Relaxed point defects in InGaSb2 (Pna21)

Each is one defect in a periodic cell, named by the atoms that it adds and removes. Nearby atoms may have rearranged, and its site needn't be the most stable one. Unless it was free, the lattice is the bulk crystal's, which may come from another functional.

One interstitial Ga atom (Ga25In24Sb48, charge +1), relaxed in r2SCAN+rVV10:
97
Lattice="-7.6902 -8.8965 -7.3338 -7.6902 8.8965 -7.3338 15.3803 0 -7.3338" pbc="T T T"
Sb 0.556 1.015 -19.346
Ga 3.231 -3.34 -18.332
Ga -0.605 -1.135 -18.327
In -4.526 1.093 -18.33
In 3.173 1.077 -18.317
Sb 3.293 -3.417 -15.685
Sb -8.232 -1.038 -15.704
Sb -0.545 -1.024 -15.68
Sb 3.242 5.483 -15.66
Sb -4.551 1.19 -15.513
Sb 3.118 1.188 -15.501
Sb -0.735 3.236 -15.505
Ga 4.451 -5.557 -14.667
In 0.679 -3.341 -14.653
In -10.838 -1.103 -14.656
In -3.164 -1.111 -14.658
In 4.52 -1.11 -14.656
Ga -7.062 1.102 -14.713
Ga 0.609 1.12 -14.665
Ga -3.24 3.323 -14.67
Ga 4.444 3.31 -14.669
In 0.587 5.561 -14.629
Sb -7.074 0.883 -12.07
Sb 0.548 -7.891 -12.018
Sb -3.27 -5.483 -12.02
Sb 4.386 -5.486 -12.02
Sb 0.55 1.008 -12.017
Sb 8.241 1.008 -12.015
Sb -10.966 3.409 -11.997
Sb -3.3 3.402 -12.022
Sb 4.404 3.413 -12.02
Sb 8.352 -3.258 -11.859
Sb -6.952 -3.293 -11.838
Sb 0.735 -3.267 -11.834
Sb -10.809 -1.22 -11.84
Sb -3.097 -1.231 -11.836
Sb 4.552 -1.212 -11.839
Sb 0.727 5.628 -11.82
Sb 8.411 5.632 -11.825
Sb 4.574 7.684 -11.819
In -8.271 3.173 -11.059
In -8.372 -5.564 -10.989
In -0.662 -5.564 -10.989
In 6.992 -5.576 -10.989
Ga -4.443 -3.351 -11.002
Ga 3.233 -3.344 -10.993
Ga 10.844 -3.33 -11.029
Ga -8.307 -1.195 -11.002
Ga -0.596 -1.146 -11
Ga 7.05 -1.121 -11.002
In -4.48 1.068 -10.988
In 3.166 1.096 -11
In 10.848 1.12 -10.98
In -0.682 3.324 -10.997
In 7.014 3.329 -10.987
Ga -4.441 5.548 -10.993
Ga 3.239 5.55 -10.997
Ga -0.617 7.753 -11.016
Ga -9.558 5.566 -9.774
Sb -8.245 -1.027 -8.359
Sb 7.127 -1.004 -8.355
Sb -4.394 -3.431 -8.349
Sb 3.297 -3.425 -8.343
Sb -0.534 -1.018 -8.348
Sb -4.365 5.472 -8.347
Sb 3.3 5.47 -8.349
Sb -4.557 -7.703 -8.157
Sb -0.718 -5.661 -8.162
Sb -8.424 -5.639 -8.171
Sb -4.553 1.195 -8.168
Sb 3.139 1.201 -8.184
Sb 10.802 1.216 -8.164
Sb -8.4 3.23 -8.182
Sb -0.714 3.249 -8.177
Sb 6.968 3.258 -8.168
Ga 0.634 1.132 -7.362
Ga -7.06 -7.73 -7.319
Ga -3.224 -5.567 -7.329
In -7.013 -3.342 -7.344
In 0.673 -3.349 -7.331
In -3.156 -1.116 -7.348
In 4.509 -1.103 -7.326
In 12.189 -1.067 -7.292
Ga -7.055 1.087 -7.328
Ga 8.293 1.133 -7.331
Ga -3.217 3.32 -7.335
Ga 4.463 3.326 -7.338
In 0.683 5.548 -7.328
In -6.967 5.552 -7.304
Sb 0.599 1.062 -4.712
Sb -3.292 3.418 -4.687
Sb 0.73 -3.281 -4.494
Sb -3.124 -1.184 -4.505
Sb 4.563 -1.214 -4.508
Ga -0.559 -1.062 -3.704
In 3.205 1.104 -3.649
Sb -0.537 -1.004 -1.008

Sb in place of one Ga atom (Ga23In24Sb49, charge +2), relaxed in r2SCAN+rVV10:
96
Lattice="-7.6902 -8.8965 -7.3338 -7.6902 8.8965 -7.3338 15.3803 0 -7.3338" pbc="T T T"
Sb 0.562 1.024 -19.148
Ga 3.241 -3.337 -18.318
Ga -0.65 -1.201 -18.318
In -4.539 1.094 -18.296
In 3.273 1.101 -18.293
Sb -4.387 -3.423 -15.675
Sb 3.307 -3.413 -15.672
Sb -8.21 -1.015 -15.689
Sb -0.545 -1.019 -15.674
Sb 3.299 5.463 -15.673
Sb -4.561 1.204 -15.485
Sb 3.128 1.207 -15.481
Sb -0.72 3.259 -15.481
In -3.172 -1.104 -14.651
Ga -7.064 1.125 -14.656
Ga 0.614 1.128 -14.661
Ga -3.233 3.332 -14.657
Ga 4.378 -5.585 -14.623
In 0.677 -3.346 -14.646
In -10.797 -1.195 -14.621
In 4.529 -1.096 -14.635
Ga 4.469 3.33 -14.648
In 0.677 5.567 -14.644
Sb 0.553 -7.881 -12.017
Sb -3.274 -5.467 -12.023
Sb 4.367 -5.482 -11.991
Sb -7.127 1.01 -12.013
Sb 0.556 1.016 -12.015
Sb 8.24 1.018 -12.018
Sb -10.967 3.438 -12.003
Sb -3.287 3.414 -12.009
Sb 4.398 3.419 -12.004
Sb 0.729 -3.25 -11.83
Sb -6.943 -3.246 -11.84
Sb 8.429 -3.233 -11.821
Sb -10.787 -1.225 -11.817
Sb -3.109 -1.205 -11.835
Sb 4.573 -1.205 -11.823
Sb 0.73 5.636 -11.828
Sb 8.428 5.62 -11.815
Sb 4.549 7.69 -11.813
In -8.361 -5.551 -11.079
In -0.662 -5.557 -10.995
In 6.967 -5.471 -10.96
Ga -4.441 -3.331 -11.012
Ga 3.227 -3.318 -10.986
Ga 10.93 -3.327 -10.984
Ga -8.278 -1.13 -10.994
Ga -0.608 -1.126 -10.998
Ga 7.073 -1.114 -10.992
In -4.511 1.094 -10.989
In 3.17 1.097 -10.983
In 10.851 1.097 -10.999
In -8.345 3.328 -10.986
In -0.671 3.337 -10.987
In 7.008 3.322 -10.978
Ga 3.227 5.55 -10.986
Ga -4.446 5.561 -11.012
Ga -0.597 7.766 -11.004
Sb -4.382 -3.411 -8.36
Sb -4.386 5.455 -8.362
Sb -8.331 7.747 -8.388
Sb 3.3 -3.425 -8.34
Sb -8.245 -1.004 -8.347
Sb -0.547 -1.023 -8.346
Sb 7.138 -1.02 -8.345
Sb -4.377 -7.708 -8.223
Sb -0.706 -5.652 -8.174
Sb -8.504 -5.497 -8.222
Sb -4.571 1.198 -8.172
Sb 3.13 1.203 -8.162
Sb 10.78 1.203 -8.181
Sb -8.414 3.249 -8.169
Sb -0.723 3.254 -8.164
Sb 6.97 3.256 -8.163
Ga 0.618 1.126 -7.359
Sb -7.056 -7.763 -7.317
Ga -3.19 -5.499 -7.304
In -6.965 -3.268 -7.293
In 0.683 -3.337 -7.327
In -3.162 -1.088 -7.326
In 4.521 -1.104 -7.327
In 12.12 -1.09 -7.277
Ga -7.069 1.13 -7.329
Ga 8.281 1.123 -7.327
Ga -3.229 3.31 -7.339
Ga 4.464 3.33 -7.338
In -6.968 5.494 -7.284
In 0.686 5.55 -7.327
Sb 0.559 1.014 -4.698
Sb -3.309 3.419 -4.689
Sb 0.739 -3.27 -4.504
Sb -3.127 -1.204 -4.504
Sb 4.592 -1.222 -4.507
Ga -0.607 -1.136 -3.741
In 3.188 1.09 -3.748

One interstitial In atom (Ga24In25Sb48, charge +1), relaxed in r2SCAN+rVV10:
97
Lattice="-7.6902 -8.8965 -7.3338 -7.6902 8.8965 -7.3338 15.3803 0 -7.3338" pbc="T T T"
Sb 0.557 1.014 -19.325
Ga 3.227 -3.335 -18.328
Ga -0.614 -1.137 -18.326
In -4.533 1.083 -18.33
In 3.175 1.087 -18.304
Sb 3.28 -3.428 -15.682
Sb -8.255 -1.046 -15.696
Sb -0.559 -1.03 -15.678
Sb 3.159 5.474 -15.637
Sb -4.572 1.184 -15.514
Sb 3.104 1.191 -15.492
Sb -0.764 3.222 -15.498
Ga 4.44 -5.564 -14.662
In -10.858 -1.11 -14.651
In -3.177 -1.118 -14.658
In 4.502 -1.114 -14.651
Ga -7.079 1.092 -14.72
Ga 0.596 1.112 -14.66
Ga -3.267 3.313 -14.666
Ga 4.434 3.313 -14.668
In 0.666 -3.349 -14.65
In 0.524 5.55 -14.601
Sb -7.06 0.84 -12.083
Sb 0.541 -7.899 -12.012
Sb -3.277 -5.484 -12.015
Sb 4.375 -5.49 -12.016
Sb 0.542 1.007 -12.014
Sb 8.237 0.998 -11.991
Sb -10.961 3.409 -11.991
Sb -3.304 3.403 -12.017
Sb 4.397 3.411 -12.02
Sb 8.323 -3.269 -11.866
Sb -6.955 -3.297 -11.838
Sb 0.732 -3.27 -11.828
Sb -10.816 -1.212 -11.835
Sb -3.102 -1.238 -11.836
Sb 4.549 -1.214 -11.837
Sb 0.718 5.622 -11.804
Sb 8.412 5.631 -11.82
Sb 4.571 7.679 -11.823
In -8.242 3.128 -11.065
In -8.382 -5.564 -10.988
In -0.666 -5.569 -10.986
In 6.977 -5.582 -10.978
Ga -4.453 -3.353 -10.994
Ga 3.227 -3.345 -10.989
Ga 10.804 -3.325 -11.031
Ga -8.317 -1.207 -10.997
Ga -0.603 -1.148 -11.001
Ga 7.04 -1.127 -10.988
In -4.48 1.061 -10.985
In 3.159 1.094 -11.003
In 10.846 1.116 -10.967
In -0.691 3.32 -10.988
In 7.006 3.329 -10.986
Ga -4.446 5.549 -10.994
Ga 3.234 5.549 -10.997
Ga -0.625 7.749 -11.007
In -9.55 5.546 -9.748
Sb -8.262 -1.046 -8.352
Sb -4.404 -3.445 -8.34
Sb 3.275 -3.438 -8.341
Sb -0.552 -1.029 -8.348
Sb 7.1 -1.009 -8.343
Sb -4.378 5.461 -8.348
Sb 3.286 5.458 -8.345
Sb -4.568 -7.701 -8.153
Sb -8.437 -5.652 -8.172
Sb -0.733 -5.667 -8.163
Sb -4.565 1.186 -8.168
Sb 3.119 1.201 -8.186
Sb 10.792 1.208 -8.157
Sb -8.384 3.172 -8.158
Sb -0.734 3.242 -8.171
Sb 6.959 3.247 -8.167
In -3.172 -1.121 -7.35
Ga 0.616 1.125 -7.37
Ga -7.057 -7.713 -7.294
Ga -3.233 -5.577 -7.32
In -7.033 -3.359 -7.348
In 0.653 -3.36 -7.335
In 4.481 -1.107 -7.322
In 12.178 -1.087 -7.298
Ga -7.048 1.031 -7.3
Ga 8.283 1.12 -7.324
Ga -3.232 3.312 -7.327
Ga 4.455 3.317 -7.335
In -6.976 5.538 -7.297
In 0.668 5.54 -7.326
Sb 0.607 1.083 -4.722
Sb -3.305 3.417 -4.679
Sb 0.732 -3.286 -4.503
Sb -3.132 -1.177 -4.517
Sb 4.563 -1.219 -4.505
Ga -0.549 -1.031 -3.713
In 3.203 1.1 -3.641
Sb -0.527 -0.979 -0.989

Sb in place of one In atom (Ga24In23Sb49, charge +2), relaxed in r2SCAN+rVV10:
96
Lattice="-7.6902 -8.8965 -7.3338 -7.6902 8.8965 -7.3338 15.3803 0 -7.3338" pbc="T T T"
Sb 0.569 0.992 -19.329
Ga 3.233 -3.333 -18.336
Ga -0.618 -1.148 -18.322
In -4.527 1.076 -18.315
In 3.182 1.09 -18.31
Sb 3.27 -3.421 -15.688
Sb -8.234 -1.013 -15.685
Sb -0.559 -1.017 -15.675
Sb 3.292 5.472 -15.695
Sb -4.576 1.205 -15.496
Sb 3.141 1.199 -15.497
Sb -0.707 3.257 -15.502
In -3.178 -1.099 -14.65
Ga -7.087 1.128 -14.662
Ga 0.622 1.115 -14.673
Ga -3.226 3.323 -14.671
Ga 4.464 3.328 -14.668
Ga 4.428 -5.525 -14.625
In 0.653 -3.34 -14.646
In -10.84 -1.118 -14.647
In 4.47 -1.13 -14.616
In 0.682 5.556 -14.634
Sb 0.559 -7.883 -12.03
Sb -3.282 -5.482 -12.004
Sb 4.378 -5.48 -11.991
Sb -7.128 1.016 -12.005
Sb 0.556 1.012 -12.023
Sb 8.259 1.035 -11.994
Sb -10.96 3.399 -12.004
Sb -3.281 3.418 -12.019
Sb 4.397 3.422 -12.02
Sb -6.951 -3.262 -11.86
Sb 0.738 -3.258 -11.829
Sb 8.424 -3.264 -11.78
Sb -10.8 -1.21 -11.821
Sb -3.106 -1.208 -11.823
Sb 4.551 -1.205 -11.817
Sb 0.737 5.639 -11.818
Sb 8.421 5.639 -11.834
Sb 4.575 7.684 -11.836
In -8.349 -5.553 -11.051
In -0.659 -5.562 -10.997
In 6.983 -5.621 -10.99
Ga -4.462 -3.333 -11.033
Ga 3.231 -3.334 -10.975
Ga 10.997 -3.334 -11.019
Ga -8.282 -1.153 -11.037
Ga -0.597 -1.132 -11.003
Ga 7.05 -1.084 -11.019
In -4.506 1.098 -11.003
In 3.163 1.115 -10.983
In 10.874 1.102 -10.975
In -8.34 3.343 -10.983
In -0.667 3.33 -10.989
In 7.004 3.354 -10.981
Ga -4.44 5.563 -11.005
Ga 3.242 5.562 -10.992
Ga -0.602 7.771 -11.004
Sb -0.544 -1.034 -8.35
Sb 7.169 -1.026 -8.365
Sb -4.393 5.479 -8.352
Sb -4.343 -3.412 -8.341
Sb 3.308 -3.422 -8.333
Sb -8.26 -0.987 -8.346
Sb 3.307 5.471 -8.341
Sb -4.548 -7.716 -8.179
Sb -8.425 -5.69 -8.185
Sb -0.729 -5.626 -8.174
Sb -4.553 1.224 -8.182
Sb 3.122 1.198 -8.165
Sb 10.85 1.213 -8.162
Sb -8.411 3.233 -8.167
Sb -0.723 3.244 -8.166
Sb 6.962 3.251 -8.164
In 0.68 5.552 -7.358
Ga -7.018 -7.8 -7.296
Ga -3.226 -5.618 -7.304
Sb -7.005 -3.347 -7.318
In 0.689 -3.341 -7.314
In 4.535 -1.096 -7.331
In 12.217 -1.108 -7.318
In -3.148 -1.032 -7.289
Ga -7.022 1.147 -7.292
Ga 0.612 1.121 -7.333
Ga 8.32 1.137 -7.346
Ga -3.222 3.347 -7.331
Ga 4.455 3.324 -7.328
In -7.002 5.553 -7.318
Sb 0.567 1.005 -4.679
Sb -3.295 3.42 -4.678
Sb 0.744 -3.259 -4.497
Sb -3.093 -1.188 -4.488
Sb 4.588 -1.211 -4.51
Ga -0.584 -1.137 -3.659
In 3.185 1.087 -3.668
Sb -0.549 -1.006 -1.011

Ga in place of one Sb atom (Ga25In24Sb47, charge -2), relaxed in r2SCAN+rVV10:
96
Lattice="-7.6902 -8.8965 -7.3338 -7.6902 8.8965 -7.3338 15.3803 0 -7.3338" pbc="T T T"
Sb 0.512 1.059 -19.334
Ga 3.233 -3.328 -18.324
Ga -0.603 -1.109 -18.346
In -4.512 1.124 -18.334
In 3.146 1.12 -18.347
Sb 3.307 -3.417 -15.667
Sb -8.25 -1.015 -15.678
Sb -0.545 -1.008 -15.686
Sb 3.289 5.473 -15.717
Sb -0.729 3.25 -15.552
Sb -4.569 1.214 -15.505
Sb 3.123 1.208 -15.51
Ga 4.476 -5.574 -14.654
In 0.678 -3.331 -14.659
In -3.167 -1.091 -14.662
Ga -7.076 1.131 -14.666
Ga 0.609 1.153 -14.673
Ga -3.208 3.335 -14.672
Ga 4.441 3.351 -14.667
In 0.666 5.554 -14.681
In -10.874 -1.091 -14.649
In 4.547 -1.086 -14.649
Sb 0.551 -7.879 -12.016
Sb -3.289 -5.472 -12.018
Sb 4.457 -5.481 -11.999
Sb -7.138 1.02 -12.014
Sb 0.547 1.022 -12.018
Sb 8.212 0.994 -12.01
Sb -3.3 3.422 -12.014
Sb 4.394 3.418 -12.008
Sb -11.014 3.462 -12.002
Sb -6.969 -3.25 -11.826
Sb 0.734 -3.252 -11.834
Ga 8.425 -3.21 -11.802
Sb -10.814 -1.194 -11.828
Sb -3.119 -1.207 -11.84
Sb 4.607 -1.196 -11.825
Sb 0.723 5.647 -11.846
Sb 8.416 5.65 -11.834
Sb 4.57 7.699 -11.834
In 7.156 -5.345 -11.069
Ga 10.713 -3.312 -11.06
Ga 7.172 -1.289 -11.065
In -8.375 -5.557 -10.965
In -0.67 -5.554 -10.988
Ga -4.456 -3.332 -10.983
Ga 3.258 -3.333 -11.027
Ga -8.308 -1.118 -10.977
Ga -0.611 -1.126 -10.999
In -4.521 1.097 -10.98
In 3.171 1.078 -10.998
In 10.842 1.078 -11.012
In -8.399 3.337 -10.999
In -0.677 3.345 -10.994
In 7.027 3.332 -11.003
Ga -4.475 5.564 -11
Ga 3.229 5.57 -11.004
Ga -0.617 7.769 -11
Sb 3.297 -3.421 -8.357
Sb 7.139 -1.013 -8.385
Sb -4.452 -3.422 -8.345
Sb -8.208 -1.055 -8.338
Sb -0.569 -1.015 -8.344
Sb -4.404 5.478 -8.345
Sb 3.291 5.477 -8.345
Sb -4.581 -7.68 -8.157
Sb -8.39 -5.594 -8.155
Sb -0.733 -5.64 -8.164
Sb -4.578 1.197 -8.157
Sb 3.121 1.202 -8.169
Sb 10.809 1.209 -8.176
Sb -8.423 3.255 -8.169
Sb -0.729 3.255 -8.167
Sb 6.975 3.256 -8.172
Ga -7.099 -7.752 -7.317
Ga -3.245 -5.543 -7.32
In 0.677 -3.334 -7.326
In -3.191 -1.124 -7.303
In 4.544 -1.102 -7.329
In 12.186 -1.115 -7.33
Ga -7.099 1.12 -7.325
Ga 0.613 1.125 -7.333
Ga 8.297 1.108 -7.338
Ga -3.242 3.328 -7.328
Ga 4.465 3.329 -7.337
In -7.034 5.567 -7.328
In 0.67 5.561 -7.312
In -7.005 -3.322 -7.06
Sb 0.556 1.028 -4.681
Sb -3.299 3.419 -4.675
Sb 0.707 -3.248 -4.499
Sb -3.135 -1.239 -4.485
Sb 4.562 -1.208 -4.502
Ga -0.636 -1.11 -3.673
In 3.17 1.103 -3.648
Sb -0.562 -1.002 -1.015

In in place of one Sb atom (Ga24In25Sb47, charge -2), relaxed in r2SCAN+rVV10:
96
Lattice="-7.6902 -8.8965 -7.3338 -7.6902 8.8965 -7.3338 15.3803 0 -7.3338" pbc="T T T"
Sb 0.512 1.019 -19.337
Ga 3.238 -3.333 -18.323
Ga -0.601 -1.131 -18.335
In -4.538 1.109 -18.327
In 3.143 1.122 -18.342
Sb 3.306 -3.42 -15.666
Sb -8.249 -1.022 -15.677
Sb -0.54 -1.014 -15.679
Sb 3.321 5.466 -15.679
Sb -4.569 1.21 -15.502
Sb 3.12 1.209 -15.505
Sb -0.746 3.233 -15.518
Ga 4.47 -5.58 -14.66
In 0.68 -3.336 -14.651
In -10.875 -1.093 -14.654
In -3.164 -1.094 -14.667
Ga -7.075 1.127 -14.672
Ga 0.607 1.144 -14.66
Ga -3.224 3.331 -14.65
In 0.669 5.551 -14.704
In 4.544 -1.087 -14.648
Ga 4.453 3.335 -14.641
Sb 0.531 -7.886 -12.002
Sb -3.28 -5.475 -12.028
Sb 4.414 -5.503 -12.006
Sb -7.114 1.005 -12.026
Sb 0.522 1.028 -12.011
Sb 8.207 1.018 -12.006
Sb -10.969 3.435 -12.001
Sb -3.314 3.424 -11.998
Sb 4.395 3.41 -11.987
Sb 0.722 5.644 -11.862
Sb -6.968 -3.257 -11.821
Sb 0.737 -3.253 -11.828
In 8.43 -3.227 -11.807
Sb -10.823 -1.196 -11.836
Sb -3.108 -1.208 -11.849
Sb 4.565 -1.175 -11.823
Sb 8.423 5.645 -11.831
Sb 4.572 7.698 -11.819
In -8.382 -5.572 -10.988
In -0.671 -5.55 -10.981
In 7.082 -5.459 -11.03
Ga -4.443 -3.334 -11.006
Ga 3.257 -3.336 -11.021
Ga 10.845 -3.328 -11.012
Ga 7.099 -1.198 -11.023
Ga -8.316 -1.116 -11.003
Ga -0.61 -1.131 -10.993
In -4.511 1.085 -10.972
In 3.134 1.088 -10.99
In 10.84 1.062 -11.008
In -8.364 3.314 -10.995
In 7.031 3.346 -10.993
In -0.688 3.357 -10.992
Ga -4.483 5.564 -10.989
Ga 3.225 5.567 -11.004
Ga -0.625 7.756 -10.998
Sb -4.425 -3.427 -8.375
Sb 3.297 -3.424 -8.351
Sb -8.223 -1.04 -8.37
Sb 7.122 -0.998 -8.352
Sb -0.567 -1.02 -8.34
Sb -4.405 5.473 -8.339
Sb 3.289 5.475 -8.345
Sb -4.581 -7.679 -8.154
Sb -8.405 -5.624 -8.184
Sb -0.731 -5.643 -8.162
Sb 3.12 1.198 -8.165
Sb 10.803 1.202 -8.173
Sb -8.419 3.247 -8.167
Sb -0.73 3.253 -8.166
Sb 6.978 3.256 -8.166
Sb -4.577 1.187 -8.15
Ga -7.098 -7.758 -7.317
Ga -3.242 -5.546 -7.32
In 0.679 -3.339 -7.322
In -3.188 -1.133 -7.299
In 4.529 -1.105 -7.307
In 12.198 -1.107 -7.312
Ga -7.099 1.113 -7.323
Ga 0.613 1.123 -7.336
Ga 8.295 1.113 -7.317
Ga -3.242 3.322 -7.33
Ga 4.466 3.325 -7.343
In -7.034 5.56 -7.323
In 0.67 5.556 -7.305
In -7.009 -3.334 -7.196
Sb 0.58 1.032 -4.688
Sb -3.308 3.408 -4.68
Sb 0.709 -3.252 -4.497
Sb -3.093 -1.231 -4.48
Sb 4.553 -1.212 -4.485
Ga -0.606 -1.099 -3.672
In 3.182 1.111 -3.642
Sb -0.555 -1.008 -1.014
